Relaxed structures: P63/mmc BN(0001) on I-42d AgInTe2(001)

15 cells of BN(0001) on 2 of AgInTe2(001), with [7-5-20] along [110]; the film is strained by +3.9% and −0.1% in the plane and +0.6% along its normal. The learned potential PET-MAD placed the film on the substrate, for up to three pairs of terminations. DFT then relaxed up to 6 Å on each side of the interface, with the rest of the substrate held and the rest of the film rigid, and the same atoms of each slab alone.

The interface (14 Ag, 90 B, 14 In, 90 N and 28 Te atoms), relaxed in r2SCAN+rVV10:
236
Lattice="6.4964 6.4964 0 -6.4964 6.4964 0 0 0 57.6" pbc="T T F"
Te -1.902 5.431 7.287
Te 4.595 5.431 7.287
Ag -2.347 3.596 9.151
Ag -2.347 10.092 9.151
In -0.509 6.089 9.448
In 5.988 6.089 9.448
Te 1.646 4.731 10.592
Te 1.646 11.228 10.592
Te -1.735 8.142 10.91
Te 4.761 8.142 10.91
Ag -3.434 6.338 12.349
Ag 3.062 6.338 12.349
In 0.046 3.262 12.38
In 0.046 9.759 12.38
Te -1.624 4.9 13.945
Te 4.872 4.9 13.945
Te -4.872 8.093 13.945
Te 1.624 8.093 13.945
Ag 0 0 15.531
In -3.248 3.248 15.531
In 3.248 3.248 15.531
Ag 0 6.496 15.531
Te -1.596 1.624 17.117
Te 1.596 4.872 17.117
Te -1.596 8.12 17.117
Te 1.596 11.369 17.117
Ag 0 3.248 18.703
In -3.248 6.496 18.703
In 3.248 6.496 18.703
Ag 0 9.745 18.703
Te 1.624 1.652 20.29
Te -1.624 4.845 20.29
Te 1.624 8.148 20.29
Te -1.624 11.341 20.29
In 0 0 21.876
Ag -3.248 3.248 21.876
Ag 3.248 3.248 21.876
In 0 6.496 21.876
Te -4.845 4.872 23.462
Te 1.652 4.872 23.462
Te -1.652 8.12 23.462
Te 4.845 8.12 23.462
In 0.022 3.2 25.046
In 0.018 9.699 25.042
Ag -3.368 6.634 25.089
Ag 3.132 6.63 25.083
Te -1.609 4.939 26.547
Te 4.897 4.952 26.543
Te 1.502 1.583 26.818
Te 1.487 8.064 26.797
In -3.696 3.718 28.011
In 2.809 3.751 28.021
Ag 0.35 5.643 28.269
Ag 0.373 12.151 28.258
Te 2.199 5.218 30.135
Te -4.342 5.11 30.161
N -0.693 2.487 33.57
B 0.761 2.488 33.58
N -2.858 3.786 33.582
B -1.405 3.787 33.572
N 1.478 3.784 33.596
B 2.927 3.785 33.584
N -5.022 5.086 33.602
B -3.57 5.084 33.595
N -0.692 5.085 33.572
B 0.761 5.081 33.579
N 3.64 5.085 33.581
B -5.737 6.385 33.589
N -2.857 6.383 33.584
B -1.403 6.385 33.574
N 1.474 6.385 33.575
B 2.927 6.385 33.58
N 5.804 6.386 33.572
N -5.022 7.683 33.579
B -3.569 7.684 33.58
N -0.693 7.686 33.565
B 0.759 7.685 33.573
N 3.64 7.684 33.572
B 5.093 7.684 33.573
N -2.858 8.984 33.574
B -1.406 8.984 33.57
N 1.474 8.982 33.577
B 2.926 8.983 33.577
N -0.693 10.283 33.571
B 0.76 10.281 33.581
B -1.403 11.583 33.575
B -0.66 2.492 36.861
N 0.793 2.493 36.86
B -2.826 3.792 36.856
N -1.373 3.792 36.858
B 1.507 3.792 36.86
N 2.959 3.794 36.86
B -4.991 5.094 36.861
N -3.539 5.091 36.861
B -0.659 5.091 36.859
N 0.794 5.091 36.859
B 3.669 5.094 36.859
N -5.705 6.392 36.86
B -2.826 6.39 36.861
N -1.373 6.39 36.859
B 1.505 6.39 36.857
N 2.957 6.394 36.858
B 5.836 6.388 36.86
B -4.99 7.69 36.857
N -3.536 7.691 36.859
B -0.659 7.689 36.859
N 0.794 7.69 36.859
B 3.671 7.692 36.86
N 5.124 7.688 36.859
B -2.827 8.991 36.858
N -1.375 8.987 36.858
B 1.505 8.99 36.858
N 2.957 8.99 36.859
B -0.66 10.286 36.861
N 0.793 10.29 36.86
N -1.374 11.586 36.858
N -0.726 2.495 40.122
B 0.727 2.496 40.122
N -2.891 3.795 40.122
B -1.438 3.795 40.122
N 1.44 3.795 40.122
B 2.893 3.795 40.122
N -5.056 5.094 40.122
B -3.604 5.094 40.122
N -0.726 5.094 40.122
B 0.727 5.094 40.122
N 3.605 5.094 40.122
B 5.058 5.094 40.122
B -5.769 6.394 40.122
N -2.891 6.393 40.122
B -1.438 6.394 40.122
N 1.44 6.393 40.122
B 2.893 6.394 40.122
N 5.771 6.393 40.122
N -5.056 7.692 40.122
B -3.604 7.693 40.122
N -0.726 7.692 40.122
B 0.727 7.693 40.122
N 3.605 7.692 40.122
B 5.058 7.693 40.122
N -2.891 8.992 40.122
B -1.438 8.992 40.122
N 1.44 8.992 40.122
B 2.893 8.992 40.122
N -0.726 10.291 40.122
B 0.727 10.291 40.122
B -0.721 2.494 43.377
N 0.732 2.494 43.377
B -2.886 3.793 43.377
N -1.433 3.794 43.377
B 1.445 3.794 43.377
N 2.897 3.794 43.377
B -5.052 5.093 43.377
N -3.599 5.093 43.377
B -0.721 5.093 43.377
N 0.732 5.093 43.377
B 3.61 5.093 43.377
N 5.063 5.093 43.377
N -5.764 6.392 43.377
B -2.886 6.392 43.377
N -1.433 6.392 43.377
B 1.445 6.392 43.377
N 2.897 6.392 43.377
B 5.776 6.392 43.377
B -5.052 7.691 43.377
N -3.599 7.691 43.377
B -0.721 7.691 43.377
N 0.732 7.691 43.377
B 3.61 7.691 43.377
N 5.063 7.691 43.377
B -2.886 8.991 43.377
N -1.433 8.991 43.377
B 1.445 8.991 43.377
N 2.898 8.991 43.377
B -0.721 10.29 43.377
N 0.732 10.29 43.377
N -0.741 2.494 46.773
B 0.712 2.494 46.773
N -2.906 3.793 46.773
B -1.454 3.794 46.773
N 1.425 3.793 46.773
B 2.877 3.794 46.773
N -5.072 5.092 46.773
B -3.619 5.093 46.773
N -0.741 5.092 46.773
B 0.712 5.093 46.773
N 3.59 5.092 46.773
B 5.043 5.093 46.773
B -5.785 6.392 46.773
N -2.906 6.392 46.773
B -1.454 6.392 46.773
N 1.425 6.392 46.773
B 2.877 6.392 46.773
N 5.756 6.392 46.773
N -5.072 7.691 46.773
B -3.619 7.691 46.773
N -0.741 7.691 46.773
B 0.712 7.691 46.773
N 3.59 7.691 46.773
B 5.043 7.691 46.773
N -2.906 8.99 46.773
B -1.454 8.991 46.773
N 1.425 8.99 46.773
B 2.877 8.991 46.773
N -0.741 10.289 46.773
B 0.712 10.29 46.773
B -0.721 2.482 50.133
N 0.732 2.482 50.134
B -2.886 3.781 50.133
N -1.433 3.782 50.134
B 1.445 3.781 50.133
N 2.897 3.782 50.134
B -5.052 5.081 50.133
N -3.599 5.081 50.134
B -0.721 5.081 50.133
N 0.732 5.081 50.134
B 3.61 5.081 50.133
N 5.063 5.081 50.134
N -5.764 6.38 50.134
B -2.886 6.38 50.133
N -1.434 6.38 50.134
B 1.445 6.38 50.133
N 2.897 6.38 50.134
B 5.776 6.38 50.133
B -5.052 7.679 50.133
N -3.599 7.679 50.134
B -0.721 7.679 50.133
N 0.732 7.679 50.134
B 3.61 7.679 50.133
N 5.063 7.679 50.134
B -2.886 8.979 50.133
N -1.433 8.979 50.134
B 1.445 8.979 50.133
N 2.897 8.979 50.134
B -0.721 10.278 50.133
N 0.732 10.278 50.134

The strained slab of P63/mmc BN(0001) alone (90 B and 90 N atoms), relaxed in r2SCAN+rVV10:
180
Lattice="6.4964 6.4964 0 -6.4964 6.4964 0 0 0 30.24" pbc="T T F"
N -0.705 2.462 6.73
B 0.748 2.462 6.73
N -2.87 3.761 6.73
B -1.418 3.761 6.73
N 1.46 3.761 6.73
B 2.913 3.761 6.73
N -5.036 5.06 6.73
B -3.583 5.06 6.73
N -0.705 5.06 6.73
B 0.748 5.06 6.73
N 3.626 5.06 6.73
B -5.748 6.359 6.73
N -2.87 6.36 6.73
B -1.417 6.359 6.73
N 1.461 6.36 6.73
B 2.913 6.359 6.73
N 5.792 6.36 6.73
N -5.036 7.659 6.73
B -3.583 7.659 6.73
N -0.705 7.659 6.73
B 0.748 7.659 6.73
N 3.626 7.659 6.73
B 5.079 7.659 6.73
N -2.871 8.958 6.73
B -1.418 8.958 6.73
N 1.46 8.958 6.73
B 2.913 8.958 6.73
N -0.705 10.257 6.73
B 0.748 10.257 6.73
B -1.417 11.557 6.73
B -0.702 2.47 10.11
N 0.75 2.47 10.11
B -2.868 3.77 10.11
N -1.415 3.769 10.11
B 1.463 3.769 10.11
N 2.916 3.769 10.11
B -5.034 5.069 10.11
N -3.581 5.068 10.11
B -0.702 5.069 10.11
N 0.75 5.068 10.11
B 3.629 5.069 10.11
N -5.746 6.368 10.11
B -2.868 6.368 10.11
N -1.415 6.368 10.11
B 1.463 6.368 10.11
N 2.916 6.368 10.11
B 5.794 6.368 10.11
B -5.033 7.667 10.11
N -3.581 7.667 10.11
B -0.702 7.667 10.11
N 0.75 7.667 10.11
B 3.629 7.667 10.11
N 5.081 7.667 10.11
B -2.868 8.966 10.11
N -1.415 8.966 10.11
B 1.463 8.966 10.11
N 2.916 8.966 10.11
B -0.702 10.266 10.11
N 0.751 10.265 10.11
N -1.415 11.565 10.11
N -0.711 2.472 13.499
B 0.742 2.473 13.498
N -2.876 3.771 13.499
B -1.423 3.772 13.498
N 1.455 3.771 13.499
B 2.908 3.772 13.498
N -5.042 5.071 13.499
B -3.589 5.071 13.498
N -0.711 5.071 13.499
B 0.742 5.071 13.498
N 3.62 5.071 13.499
B -5.754 6.37 13.498
N -2.876 6.37 13.499
B -1.423 6.37 13.498
N 1.455 6.37 13.499
B 2.908 6.37 13.498
N 5.786 6.37 13.499
N -5.042 7.669 13.499
B -3.589 7.67 13.498
N -0.711 7.669 13.499
B 0.742 7.67 13.498
N 3.62 7.669 13.499
B 5.073 7.67 13.498
N -2.876 8.969 13.499
B -1.423 8.969 13.498
N 1.455 8.969 13.499
B 2.908 8.969 13.498
N -0.711 10.268 13.499
B 0.742 10.268 13.498
B -1.423 11.568 13.498
B -0.706 2.471 16.754
N 0.747 2.471 16.754
B -2.872 3.77 16.754
N -1.419 3.77 16.754
B 1.459 3.77 16.754
N 2.912 3.77 16.754
B -5.037 5.07 16.754
N -3.584 5.07 16.754
B -0.706 5.07 16.754
N 0.747 5.07 16.754
B 3.625 5.07 16.754
N -5.75 6.369 16.754
B -2.872 6.369 16.754
N -1.419 6.369 16.754
B 1.459 6.369 16.754
N 2.912 6.369 16.754
B 5.79 6.369 16.754
B -5.037 7.668 16.754
N -3.584 7.668 16.754
B -0.706 7.668 16.754
N 0.747 7.668 16.754
B 3.625 7.668 16.754
N 5.078 7.668 16.754
B -2.872 8.967 16.754
N -1.419 8.967 16.754
B 1.459 8.967 16.754
N 2.912 8.967 16.754
B -0.706 10.267 16.754
N 0.747 10.267 16.754
N -1.419 11.566 16.754
N -0.726 2.471 20.149
B 0.727 2.471 20.149
N -2.891 3.77 20.149
B -1.439 3.771 20.149
N 1.439 3.77 20.149
B 2.892 3.771 20.149
N -5.057 5.069 20.149
B -3.604 5.07 20.149
N -0.726 5.069 20.149
B 0.726 5.07 20.149
N 3.605 5.069 20.149
B 5.058 5.07 20.149
B -5.77 6.369 20.149
N -2.891 6.368 20.149
B -1.439 6.369 20.149
N 1.439 6.368 20.149
B 2.892 6.369 20.149
N 5.77 6.368 20.149
N -5.057 7.668 20.149
B -3.604 7.668 20.149
N -0.726 7.668 20.149
B 0.726 7.668 20.149
N 3.605 7.668 20.149
B 5.057 7.668 20.149
N -2.891 8.967 20.149
B -1.439 8.968 20.149
N 1.44 8.967 20.149
B 2.892 8.968 20.149
N -0.726 10.266 20.149
B 0.727 10.267 20.149
B -0.706 2.459 23.509
N 0.747 2.459 23.51
B -2.872 3.758 23.509
N -1.419 3.759 23.51
B 1.459 3.758 23.509
N 2.912 3.759 23.51
B -5.037 5.058 23.509
N -3.584 5.058 23.51
B -0.706 5.058 23.509
N 0.747 5.058 23.51
B 3.625 5.058 23.509
N -5.75 6.357 23.51
B -2.872 6.357 23.509
N -1.419 6.357 23.51
B 1.459 6.357 23.509
N 2.912 6.357 23.51
B 5.79 6.357 23.509
B -5.037 7.656 23.509
N -3.584 7.656 23.51
B -0.706 7.656 23.509
N 0.747 7.656 23.51
B 3.625 7.656 23.509
N 5.078 7.656 23.51
B -2.872 8.955 23.509
N -1.419 8.956 23.51
B 1.459 8.955 23.509
N 2.912 8.956 23.51
B -0.706 10.255 23.509
N 0.747 10.255 23.51
N -1.419 11.554 23.51
